Relaxed structures from a DFT study of interstitial H in amorphous In-Ga-Zn oxide (In:Ga:Zn = 4:2:3)

They can include metastable forms and reference structures, such as a clean host or a free molecule. Learned potentials proposed many of the starting structures, and made any amorphous part.

A periodic cell (Ga16HIn32O96Zn24, charge +1), relaxed in r2SCAN:
169
Lattice="12.9333 0 0 0 12.9333 0 0 0 12.9333" pbc="T T T"
In 5.137 7.693 0.031
O 10.513 9.778 0.022
Zn 3.58 1.943 0.154
Zn 2.884 4.783 0.276
Ga 11.352 8.192 0.423
O 2.019 0.734 0.516
Zn 9.929 1.194 0.526
O 5.208 0.908 0.658
O 0.183 8.725 0.671
Zn 8.816 10.656 0.694
Ga 6.934 1.523 0.807
O 1.374 5.85 0.765
In 11.693 11.379 1.011
O 7.008 3.302 1.067
In 3.693 10.315 1.235
O 8.879 5.721 1.274
O 9.785 12.316 1.284
Zn 5.442 4.365 1.421
Zn 1.762 7.68 1.409
O 6.508 8.288 1.433
O 0.074 2.394 1.55
O 3.69 3.453 1.542
O 3.623 8.233 1.66
O 11.767 4.926 1.779
O 9.798 2.554 2.002
O 10.796 7.728 2.144
Zn 1.089 0.828 2.231
Ga 11.528 3.128 2.233
Zn 7.496 6.854 2.225
Zn 5.285 12.891 2.323
Ga 10.379 5.975 2.369
O 5.336 10.942 2.352
O 0.001 12.222 2.435
O 7.254 0.679 2.465
Zn 0.629 5.327 2.493
O 8.224 10.482 2.518
H 1.486 11.151 2.575
In 8.195 3.918 2.666
O 6.543 5.303 2.815
Ga 6.608 9.532 2.773
O 11.205 10.224 2.849
O 2.261 10.606 2.844
Zn 12.536 8.625 3.039
Ga 8.45 12.31 2.983
O 0.899 7.191 3.181
In 3.188 3.305 3.567
Zn 4.088 7.993 3.678
O 7.901 8.07 3.708
In 9.694 9.057 3.715
O 1.931 1.627 3.767
O 9.656 5.252 3.898
O 11.652 2.738 4.018
O 1.393 4.37 3.975
O 3.806 6.036 3.964
O 9.906 12.798 4.035
O 5.148 3.229 4.118
O 4.811 0.29 4.181
In 11.994 11.704 4.253
Zn 6.297 1.641 4.433
O 5.605 9.22 4.37
In 9.898 1.88 4.531
O 8.024 2.807 4.488
Zn 0.474 2.704 4.688
In 5.541 5.141 4.677
O 12.852 9.671 4.722
O 7.451 12.027 4.702
In 1.937 6.325 4.941
O 10.924 7.596 4.885
In 1.904 10.201 5.006
In 5.515 11.325 5.025
In 2.856 0.413 5.249
O 2.905 8.332 5.238
O 0.98 12.224 5.204
Zn 6.916 8.065 5.449
Ga 10.322 5.94 5.526
O 9.378 9.845 5.635
O 3.522 11.348 5.66
O 6.635 6.236 5.911
Ga 12.177 8.481 5.954
In 9.182 11.866 5.969
O 3.307 2.283 6.074
O 11.277 12.236 6.157
O 11.57 4.865 6.341
O 0.559 7.266 6.255
O 6.363 1.802 6.449
O 0.132 1.975 6.515
O 9.756 2.083 6.631
Zn 7.971 2.952 6.616
O 2.036 4.925 6.678
Zn 1.702 2.987 7.12
O 9.379 6.583 7.053
In 0.118 12.788 7.105
Ga 4.788 2.558 7.157
Zn 2.726 8.328 7.236
O 4.815 4.421 7.309
O 7.164 8.771 7.253
O 1.561 9.986 7.275
O 5.589 11.437 7.28
In 9.391 8.725 7.397
In 11.481 3.055 7.507
O 11.502 9.148 7.495
O 2.223 0.17 7.582
In 0.199 5.784 7.629
Zn 6.526 0.194 7.654
Zn 6.494 5.555 7.684
O 8.36 12.513 7.721
In 3.248 11.264 7.819
O 7.649 4.068 8.126
Ga 3.29 5.077 8.147
Ga 5.907 9.785 8.084
Zn 9.538 0.912 8.343
O 4.089 9.364 8.309
O 2.385 6.83 8.382
O 4.939 1.259 8.566
O 0.187 3.944 8.623
Ga 9.973 5.794 8.657
O 2.721 3.121 8.793
O 11.626 6.59 8.828
In 0.107 9.753 8.818
O 10.179 3.988 8.924
O 12.683 11.793 8.907
O 11.203 1.497 9.143
O 5.935 6.503 9.225
In 2.809 1.102 9.377
O 8.962 9.07 9.386
O 8.133 1.593 9.708
Ga 7.976 3.485 9.845
O 6.141 9.623 9.928
O 3.111 11.66 9.94
In 7.365 7.805 9.968
O 3.345 5.283 10.079
O 8.929 6.355 10.063
O 1.629 8.952 10.216
In 1.44 4.126 10.313
Ga 2.388 7.094 10.262
In 5.692 1.454 10.54
Zn 12.05 7.247 10.525
In 11.962 12.898 10.521
O 11.917 9.214 10.597
In 3.668 9.734 10.64
O 9.919 12.151 10.598
O 0.996 0.964 10.677
In 10.86 3.035 10.688
O 6.235 3.479 10.653
O 6.629 12.472 10.737
O 0.842 6.231 10.848
In 9.978 10.067 10.847
Ga 8.385 0.164 10.929
In 5.32 5.386 10.88
O 3.793 1.09 11.24
O 3.833 7.737 11.276
O 9.034 3.836 11.382
Ga 6.446 10.74 11.386
O 12.531 3.873 11.577
In 2.094 12.397 11.791
O 6.92 6.813 11.855
Zn 0.619 9.7 11.883
O 8.107 10.313 11.94
O 11.339 1.423 12.081
O 2.24 3.336 12.082
In 8.876 5.797 12.089
O 12.809 11.628 12.123
O 11.083 6.713 12.266
O 5.069 10.017 12.377
O 8.213 1.022 12.535
In 0.515 2.128 12.498
O 2.443 10.479 12.509
Zn 12.752 5.528 12.576
O 4.684 5.559 12.923

A periodic cell (Ga16HIn32O96Zn24, charge +1), relaxed in HSE06:
169
Lattice="12.9333 0 0 0 12.9333 0 0 0 12.9333" pbc="T T T"
In 5.137 7.694 0.006
O 10.519 9.778 0.017
Zn 3.568 1.931 0.16
Zn 2.887 4.783 0.255
Ga 11.351 8.194 0.427
O 2 0.741 0.509
Zn 9.934 1.192 0.523
O 5.209 0.92 0.666
O 0.179 8.724 0.661
Zn 8.837 10.689 0.691
Ga 6.937 1.51 0.814
O 1.374 5.838 0.765
In 11.7 11.367 1.023
O 7.016 3.285 1.085
In 3.683 10.301 1.223
O 8.883 5.728 1.259
O 9.825 12.319 1.287
Zn 5.458 4.367 1.387
Zn 1.748 7.672 1.401
O 6.471 8.266 1.444
O 0.035 2.36 1.529
O 3.699 3.465 1.529
O 3.609 8.236 1.637
O 11.765 4.917 1.808
O 9.793 2.57 1.991
O 10.797 7.722 2.143
Zn 1.069 0.819 2.226
Ga 11.519 3.122 2.239
Zn 7.498 6.855 2.225
O 5.334 10.934 2.282
Zn 5.3 12.871 2.326
Ga 10.374 5.972 2.359
O 0.011 12.189 2.446
O 7.252 0.655 2.461
Zn 0.625 5.336 2.497
O 8.215 10.486 2.505
H 1.506 11.143 2.594
In 8.201 3.91 2.666
Ga 6.596 9.545 2.748
O 6.554 5.29 2.807
O 11.196 10.213 2.872
O 2.292 10.623 2.862
Ga 8.429 12.297 3.014
Zn 12.514 8.595 3.072
O 0.908 7.187 3.186
In 3.172 3.299 3.528
Zn 4.072 8.021 3.668
O 7.902 8.08 3.702
In 9.686 9.058 3.728
O 1.939 1.622 3.762
O 9.652 5.267 3.896
O 11.646 2.702 4.012
O 1.408 4.366 3.97
O 3.803 6.07 3.962
O 9.884 12.804 4.048
O 5.1 3.249 4.148
O 4.822 0.275 4.191
O 5.602 9.251 4.349
In 12.011 11.683 4.256
Zn 6.262 1.671 4.458
In 9.892 1.875 4.543
O 8.024 2.799 4.479
In 5.527 5.162 4.637
Zn 0.47 2.701 4.685
O 12.874 9.67 4.73
O 7.453 11.982 4.713
In 1.948 6.331 4.942
O 10.942 7.605 4.879
In 1.917 10.211 5.021
In 5.52 11.325 5.061
In 2.862 0.41 5.246
O 2.903 8.347 5.246
O 0.994 12.225 5.215
Zn 6.902 8.07 5.44
Ga 10.336 5.95 5.52
O 9.407 9.842 5.647
O 3.526 11.361 5.685
O 6.574 6.244 5.908
Ga 12.191 8.484 5.96
In 9.198 11.854 5.966
O 3.303 2.24 6.115
O 11.292 12.238 6.133
O 0.56 7.252 6.241
O 11.575 4.865 6.328
O 6.358 1.81 6.467
O 0.135 1.982 6.519
O 9.77 2.104 6.628
Zn 7.975 2.942 6.634
O 2.047 4.932 6.678
Zn 1.709 2.99 7.136
O 9.4 6.592 7.051
In 0.119 12.797 7.099
Ga 4.778 2.544 7.186
Zn 2.742 8.343 7.248
O 7.171 8.792 7.231
O 1.564 9.987 7.291
O 5.601 11.434 7.286
O 4.808 4.396 7.36
In 9.397 8.726 7.403
In 11.493 3.066 7.507
O 11.511 9.142 7.497
O 2.205 0.156 7.617
In 0.196 5.781 7.609
Zn 6.536 0.188 7.657
Zn 6.484 5.532 7.676
O 8.381 12.533 7.691
In 3.236 11.267 7.838
O 7.665 4.067 8.146
Ga 5.918 9.785 8.09
Ga 3.283 5.08 8.153
Zn 9.55 0.925 8.342
O 4.098 9.388 8.329
O 2.405 6.834 8.38
O 4.936 1.247 8.585
O 0.207 3.958 8.605
Ga 9.991 5.802 8.66
O 2.707 3.109 8.82
O 11.647 6.591 8.817
In 0.096 9.775 8.817
O 10.22 4.005 8.916
O 12.659 11.806 8.894
O 11.213 1.509 9.143
O 5.977 6.481 9.24
In 2.788 1.1 9.388
O 8.973 9.068 9.383
O 8.15 1.585 9.714
Ga 7.944 3.46 9.86
O 6.192 9.609 9.916
In 7.387 7.795 9.974
O 3.095 11.652 9.953
O 3.346 5.285 10.078
O 8.976 6.387 10.077
O 1.611 8.956 10.215
In 1.433 4.135 10.308
Ga 2.385 7.098 10.252
Zn 12.047 7.26 10.516
In 11.954 12.903 10.518
In 5.66 1.429 10.553
O 11.904 9.229 10.582
O 9.917 12.152 10.589
O 0.985 0.952 10.688
In 10.852 3.039 10.675
O 6.214 3.447 10.666
In 3.634 9.741 10.655
O 6.624 12.477 10.745
O 0.847 6.23 10.839
In 9.971 10.076 10.844
Ga 8.382 0.16 10.935
In 5.321 5.37 10.863
O 3.772 1.078 11.241
O 3.816 7.75 11.272
O 9.03 3.853 11.355
Ga 6.448 10.731 11.37
O 12.523 3.87 11.559
In 2.075 12.402 11.798
O 6.935 6.814 11.85
Zn 0.601 9.71 11.881
O 8.113 10.351 11.94
O 11.33 1.436 12.057
O 2.217 3.339 12.072
In 8.88 5.8 12.081
O 12.795 11.634 12.13
O 11.097 6.718 12.27
O 5.062 10.004 12.342
O 8.212 1.007 12.543
In 0.501 2.134 12.487
O 2.44 10.5 12.515
Zn 12.763 5.529 12.555
O 4.694 5.561 12.892

A periodic cell (Ga16In32O96Zn24), relaxed in r2SCAN:
168
Lattice="12.9333 0 0 0 12.9333 0 0 0 12.9333" pbc="T T T"
In 5.162 7.736 0.018
O 10.545 9.809 0.008
Zn 3.572 1.943 0.161
Zn 2.894 4.773 0.256
O 2.007 0.736 0.542
Zn 9.902 1.204 0.541
Ga 11.349 8.216 0.49
O 5.197 0.899 0.637
O 0.211 8.669 0.67
Zn 8.805 10.588 0.68
Ga 6.914 1.521 0.809
O 1.363 5.783 0.778
In 11.643 11.493 1.004
O 6.995 3.294 1.087
O 8.848 5.655 1.289
O 9.673 12.315 1.255
Zn 5.453 4.403 1.41
Zn 1.823 7.57 1.402
O 6.558 8.287 1.42
In 3.474 10.251 1.409
O 3.711 3.46 1.527
O 0.175 2.577 1.553
O 3.672 8.144 1.636
O 11.725 4.965 1.802
O 9.82 2.551 2.008
O 10.582 7.75 2.09
Zn 1.07 0.893 2.249
Ga 11.55 3.143 2.232
Zn 7.519 6.858 2.256
Zn 5.258 12.844 2.285
Ga 10.334 5.995 2.401
O 5.231 10.9 2.366
O 12.538 12.677 2.433
O 7.209 0.663 2.461
Zn 0.569 5.375 2.529
O 8.211 10.474 2.501
In 8.192 3.909 2.675
O 6.54 5.309 2.831
Zn 0.186 9.11 2.843
Ga 6.606 9.518 2.769
O 11.345 10.251 2.766
O 1.957 10.17 2.861
Ga 8.426 12.301 2.95
O 0.919 7.229 3.178
In 3.172 3.377 3.539
Zn 4.066 7.974 3.683
O 7.954 8.094 3.71
In 9.817 9.041 3.662
O 1.951 1.669 3.773
O 9.622 5.23 3.921
O 11.653 2.766 4.024
O 1.365 4.394 3.991
O 3.793 5.993 3.955
O 9.852 12.79 4.032
O 5.12 3.224 4.143
O 4.794 0.276 4.152
In 12.01 11.765 4.231
Zn 6.272 1.629 4.415
O 5.602 9.189 4.355
In 9.915 1.866 4.523
O 8.02 2.773 4.482
Zn 0.475 2.715 4.698
In 5.538 5.134 4.689
O 7.424 11.989 4.686
O 12.82 9.734 4.771
In 1.926 6.342 4.934
O 10.879 7.551 4.902
In 1.91 10.189 5.005
In 5.499 11.302 5.008
In 2.865 0.427 5.239
O 0.996 12.252 5.183
O 2.935 8.301 5.284
Zn 6.959 8.058 5.415
Ga 10.291 5.915 5.549
O 9.468 9.853 5.583
O 3.518 11.35 5.652
O 6.636 6.238 5.913
Ga 12.163 8.458 5.887
In 9.175 11.853 5.937
O 3.31 2.262 6.12
O 11.27 12.311 6.132
O 0.548 7.259 6.242
O 6.355 1.783 6.441
O 11.558 4.861 6.363
O 0.135 1.979 6.523
O 9.761 2.087 6.628
Zn 7.967 2.929 6.603
O 2.042 4.921 6.686
Zn 1.705 2.984 7.132
O 9.363 6.565 7.087
In 0.125 12.779 7.094
Ga 4.798 2.55 7.176
O 7.198 8.817 7.192
O 4.822 4.415 7.324
Zn 2.749 8.323 7.255
O 1.584 9.987 7.285
O 5.577 11.434 7.28
In 9.416 8.724 7.355
In 11.482 3.053 7.517
O 11.524 9.106 7.471
O 2.219 0.152 7.601
Zn 6.528 0.18 7.647
In 0.204 5.791 7.629
Zn 6.515 5.546 7.682
O 8.366 12.505 7.697
In 3.263 11.258 7.827
O 7.636 4.034 8.123
Ga 5.925 9.775 8.069
Ga 3.288 5.07 8.15
Zn 9.545 0.901 8.326
O 4.109 9.358 8.322
O 2.363 6.825 8.39
O 4.951 1.25 8.586
O 0.187 3.948 8.627
Ga 9.995 5.798 8.683
O 2.716 3.112 8.812
In 0.108 9.735 8.797
O 10.174 3.985 8.936
O 11.649 6.58 8.86
O 12.66 11.78 8.896
O 11.198 1.491 9.158
O 5.982 6.504 9.224
In 2.803 1.093 9.386
O 9.001 9.059 9.352
O 8.146 1.579 9.701
Ga 7.972 3.468 9.847
O 6.199 9.614 9.896
In 7.408 7.809 9.983
O 3.103 11.652 9.956
O 3.357 5.283 10.073
O 8.968 6.364 10.099
O 1.632 8.952 10.228
In 1.435 4.135 10.318
Ga 2.387 7.097 10.267
In 11.97 12.889 10.524
In 5.689 1.437 10.566
Zn 12.058 7.249 10.56
O 11.935 9.22 10.588
O 9.923 12.146 10.624
O 0.994 0.952 10.695
In 10.852 3.024 10.7
O 6.231 3.468 10.657
In 3.66 9.735 10.676
In 9.991 10.053 10.838
O 6.641 12.456 10.758
Ga 8.391 0.165 10.937
In 5.332 5.4 10.877
O 0.854 6.227 10.875
O 3.783 1.071 11.25
O 3.847 7.723 11.259
O 9.028 3.831 11.385
Ga 6.451 10.709 11.38
O 12.522 3.873 11.578
In 2.106 12.393 11.819
O 6.934 6.811 11.856
Zn 0.605 9.7 11.901
O 8.111 10.238 11.919
O 11.343 1.415 12.111
O 2.25 3.322 12.065
In 8.887 5.793 12.116
O 12.814 11.637 12.144
O 11.093 6.736 12.296
O 5.072 9.991 12.357
O 8.196 1.072 12.515
In 0.513 2.136 12.512
O 2.438 10.47 12.541
Zn 12.723 5.52 12.605
O 4.689 5.571 12.911

A periodic cell (Ga16In32O96Zn24), relaxed in HSE06:
168
Lattice="12.9333 0 0 0 12.9333 0 0 0 12.9333" pbc="T T T"
O 10.548 9.806 0.005
Zn 3.56 1.935 0.166
Zn 2.897 4.773 0.237
O 1.992 0.742 0.536
Zn 9.903 1.205 0.533
Ga 11.346 8.218 0.498
O 5.198 0.914 0.638
O 0.205 8.679 0.681
Zn 8.82 10.617 0.673
Ga 6.917 1.513 0.812
O 1.362 5.772 0.778
In 11.645 11.475 1.023
O 7.001 3.281 1.102
O 8.851 5.658 1.277
O 9.705 12.321 1.265
Zn 5.467 4.406 1.377
Zn 1.813 7.56 1.392
O 6.519 8.272 1.426
In 3.436 10.244 1.423
O 0.131 2.538 1.535
O 3.717 3.473 1.52
O 3.657 8.154 1.608
O 11.726 4.96 1.835
O 9.813 2.568 1.992
O 10.575 7.744 2.091
Zn 1.054 0.889 2.244
Ga 11.537 3.143 2.238
Zn 7.518 6.866 2.252
O 5.207 10.895 2.291
Zn 5.273 12.83 2.283
Ga 10.328 5.991 2.396
O 7.207 0.643 2.452
Zn 0.569 5.386 2.537
O 8.185 10.485 2.478
O 12.58 12.607 2.451
In 8.197 3.905 2.673
Ga 6.58 9.542 2.734
O 6.55 5.299 2.819
O 11.336 10.236 2.791
Zn 0.199 9.107 2.866
O 1.973 10.156 2.901
Ga 8.417 12.293 2.965
O 0.936 7.227 3.183
In 3.158 3.365 3.508
Zn 4.045 8.01 3.679
O 7.954 8.104 3.701
In 9.815 9.027 3.672
O 1.957 1.664 3.772
O 9.617 5.24 3.92
O 11.645 2.73 4.017
O 1.383 4.391 3.988
O 3.792 6.035 3.951
O 9.836 12.8 4.042
O 4.802 0.263 4.158
O 5.075 3.247 4.172
In 12.026 11.744 4.245
O 5.596 9.229 4.329
Zn 6.241 1.657 4.436
In 9.906 1.863 4.537
O 8.019 2.769 4.471
In 5.525 5.16 4.646
Zn 0.468 2.715 4.695
O 7.428 11.955 4.69
O 12.84 9.735 4.789
In 1.94 6.348 4.938
O 10.888 7.553 4.904
In 1.92 10.194 5.037
In 5.507 11.31 5.044
In 2.869 0.423 5.237
O 1.009 12.252 5.205
O 2.934 8.312 5.304
Zn 6.946 8.066 5.397
Ga 10.301 5.918 5.547
O 9.499 9.85 5.589
O 3.523 11.362 5.676
O 6.572 6.251 5.909
Ga 12.171 8.454 5.891
In 9.187 11.839 5.927
O 11.282 12.311 6.117
O 3.307 2.219 6.159
O 0.545 7.239 6.226
O 11.562 4.858 6.353
O 6.351 1.791 6.458
O 0.138 1.987 6.528
O 9.774 2.108 6.625
Zn 7.97 2.919 6.621
O 2.054 4.926 6.688
Zn 1.711 2.987 7.147
O 9.381 6.57 7.089
In 0.123 12.79 7.094
Ga 4.789 2.536 7.202
O 7.211 8.843 7.159
Zn 2.775 8.337 7.277
O 1.594 9.986 7.31
O 5.589 11.434 7.283
O 4.815 4.389 7.375
In 9.425 8.724 7.355
In 11.494 3.064 7.519
O 11.535 9.096 7.472
O 2.201 0.138 7.64
In 0.201 5.788 7.612
Zn 6.54 0.177 7.653
Zn 6.502 5.524 7.672
O 8.387 12.521 7.665
In 3.257 11.263 7.849
O 7.654 4.036 8.14
Ga 5.943 9.776 8.064
Ga 3.282 5.07 8.158
Zn 9.562 0.909 8.321
O 4.126 9.385 8.344
O 2.38 6.828 8.392
O 4.949 1.239 8.604
O 0.206 3.962 8.612
Ga 10.012 5.803 8.688
O 2.701 3.1 8.839
In 0.097 9.755 8.798
O 10.214 3.999 8.93
O 11.668 6.579 8.851
O 12.639 11.791 8.886
O 11.213 1.501 9.156
O 6.023 6.48 9.239
O 9.027 9.043 9.348
In 2.781 1.092 9.399
O 8.171 1.573 9.7
Ga 7.942 3.444 9.858
O 6.28 9.601 9.864
In 7.434 7.793 9.985
O 3.085 11.643 9.974
O 3.359 5.281 10.073
O 9.014 6.385 10.118
O 1.612 8.955 10.234
In 1.428 4.143 10.314
Ga 2.38 7.099 10.261
In 11.963 12.892 10.524
In 5.656 1.415 10.578
Zn 12.05 7.261 10.552
O 11.924 9.234 10.577
O 9.922 12.147 10.608
O 0.982 0.939 10.708
In 10.844 3.025 10.687
O 6.212 3.437 10.668
In 3.621 9.741 10.696
O 6.638 12.464 10.75
In 9.987 10.061 10.832
Ga 8.389 0.163 10.935
In 5.332 5.387 10.863
O 0.857 6.223 10.869
O 3.761 1.061 11.249
O 3.826 7.732 11.255
Ga 6.462 10.701 11.341
O 9.023 3.842 11.36
O 12.513 3.868 11.561
O 6.947 6.81 11.85
In 2.09 12.398 11.827
Zn 0.584 9.712 11.905
O 8.124 10.286 11.909
O 11.333 1.425 12.088
O 2.227 3.325 12.058
In 8.883 5.787 12.111
O 12.798 11.642 12.155
O 11.112 6.741 12.305
O 5.082 9.97 12.291
O 8.192 1.055 12.518
In 0.5 2.14 12.499
Zn 12.734 5.52 12.585
O 2.437 10.493 12.557
O 4.697 5.575 12.883
In 5.157 7.746 12.926

A periodic cell (Ga16HIn32O96Zn24, charge +1), relaxed in r2SCAN:
169
Lattice="12.9333 0 0 0 12.9333 0 0 0 12.9333" pbc="T T T"
In 5.162 7.745 0.017
O 10.55 9.812 0.003
Zn 3.579 1.941 0.179
Zn 2.896 4.775 0.246
O 2.008 0.74 0.548
Ga 11.354 8.216 0.487
O 5.23 0.909 0.624
Zn 9.925 1.206 0.557
O 0.216 8.677 0.67
Zn 8.814 10.584 0.688
Ga 6.946 1.534 0.814
O 1.361 5.785 0.768
In 11.659 11.486 0.99
O 7.004 3.308 1.086
O 8.846 5.66 1.289
O 9.694 12.322 1.306
Zn 5.452 4.408 1.402
Zn 1.832 7.565 1.392
O 6.565 8.305 1.407
In 3.472 10.263 1.422
O 3.711 3.463 1.522
O 0.172 2.579 1.551
O 3.671 8.157 1.641
O 11.721 4.959 1.801
O 9.817 2.533 2.059
O 10.599 7.746 2.094
Zn 1.065 0.899 2.245
Ga 11.556 3.144 2.244
Zn 7.506 6.863 2.24
Zn 5.292 12.854 2.271
Ga 10.332 5.992 2.395
O 5.232 10.909 2.393
O 12.522 12.689 2.427
O 7.255 0.671 2.462
Zn 0.566 5.379 2.52
O 8.231 10.473 2.512
In 8.175 3.93 2.684
O 6.525 5.321 2.831
Zn 0.194 9.101 2.825
Ga 6.617 9.517 2.772
O 11.341 10.244 2.753
O 1.941 10.204 2.866
Ga 8.483 12.307 2.943
O 0.921 7.232 3.175
In 3.165 3.396 3.531
In 9.805 9.034 3.649
Zn 4.066 7.965 3.679
O 7.942 8.093 3.702
O 1.942 1.679 3.771
O 9.623 5.23 3.92
O 11.659 2.748 4.034
O 1.353 4.4 3.99
O 3.785 5.989 3.96
O 4.779 0.29 4.128
O 5.108 3.229 4.142
In 12.011 11.732 4.195
O 9.899 12.757 4.159
Zn 6.248 1.637 4.424
O 5.595 9.184 4.351
In 9.881 1.901 4.475
O 7.995 2.788 4.493
O 7.375 12.006 4.628
Zn 0.478 2.723 4.702
In 5.533 5.134 4.698
O 12.814 9.735 4.759
In 1.918 6.347 4.935
O 10.857 7.566 4.926
In 1.9 10.184 5.006
In 5.448 11.297 4.953
In 2.859 0.449 5.222
O 0.915 12.291 5.206
O 2.931 8.306 5.279
Zn 6.947 8.049 5.409
Ga 10.284 5.912 5.549
O 9.426 9.853 5.569
O 3.478 11.379 5.633
O 6.648 6.229 5.914
Ga 12.161 8.458 5.882
In 8.995 11.817 5.934
O 3.293 2.274 6.125
O 0.545 7.282 6.256
O 11.271 11.904 6.32
O 6.337 1.778 6.448
O 11.562 4.865 6.353
O 0.109 1.956 6.533
O 9.777 2.031 6.607
Zn 7.968 2.894 6.619
O 2.04 4.932 6.682
H 11.362 10.997 6.72
Zn 1.691 3 7.138
O 9.36 6.566 7.09
In 0.198 12.821 7.144
Ga 4.782 2.556 7.187
Zn 2.762 8.329 7.25
O 7.196 8.828 7.176
O 5.568 11.428 7.244
O 4.826 4.42 7.322
In 9.4 8.712 7.341
O 1.589 10.001 7.282
O 11.51 9.307 7.392
In 11.465 3.063 7.512
O 2.265 0.166 7.601
In 0.208 5.797 7.63
Zn 6.48 0.185 7.675
Zn 6.535 5.531 7.681
O 8.331 12.514 7.712
In 3.284 11.261 7.824
O 7.654 4.015 8.13
Ga 3.295 5.086 8.144
Ga 5.927 9.778 8.06
Zn 9.53 0.901 8.344
O 4.114 9.359 8.316
O 2.37 6.836 8.383
O 4.953 1.261 8.61
O 0.195 3.949 8.607
Ga 10.013 5.825 8.691
O 2.72 3.114 8.807
O 11.65 6.682 8.802
In 0.135 9.738 8.81
O 10.215 4.02 8.937
O 12.668 11.792 8.889
O 11.197 1.493 9.15
O 6.008 6.491 9.224
O 9.002 9.076 9.333
In 2.814 1.103 9.401
O 8.164 1.58 9.714
Ga 7.947 3.458 9.863
O 6.208 9.623 9.89
In 7.414 7.815 9.982
O 3.105 11.652 9.951
O 3.359 5.289 10.066
O 9.006 6.404 10.112
O 1.637 8.956 10.231
In 1.439 4.136 10.309
Ga 2.392 7.098 10.263
In 11.973 12.898 10.529
In 5.68 1.43 10.605
Zn 12.055 7.253 10.551
O 11.939 9.23 10.571
O 9.932 12.149 10.61
O 0.996 0.953 10.692
In 10.844 3.025 10.7
O 6.218 3.46 10.673
In 3.667 9.742 10.68
In 9.993 10.056 10.829
O 6.647 12.464 10.764
Ga 8.399 0.164 10.948
In 5.331 5.406 10.879
O 0.847 6.228 10.85
O 3.773 1.058 11.272
O 3.849 7.728 11.255
O 9.023 3.843 11.375
Ga 6.457 10.714 11.38
O 12.523 3.873 11.564
In 2.116 12.398 11.823
O 6.937 6.817 11.853
Zn 0.617 9.701 11.902
O 8.124 10.266 11.92
O 11.345 1.419 12.117
O 2.254 3.326 12.056
In 8.886 5.801 12.115
O 12.819 11.637 12.136
O 11.104 6.741 12.29
O 5.078 9.998 12.357
O 8.229 1.069 12.527
In 0.52 2.145 12.509
O 2.445 10.477 12.547
Zn 12.727 5.519 12.59
O 4.687 5.582 12.911
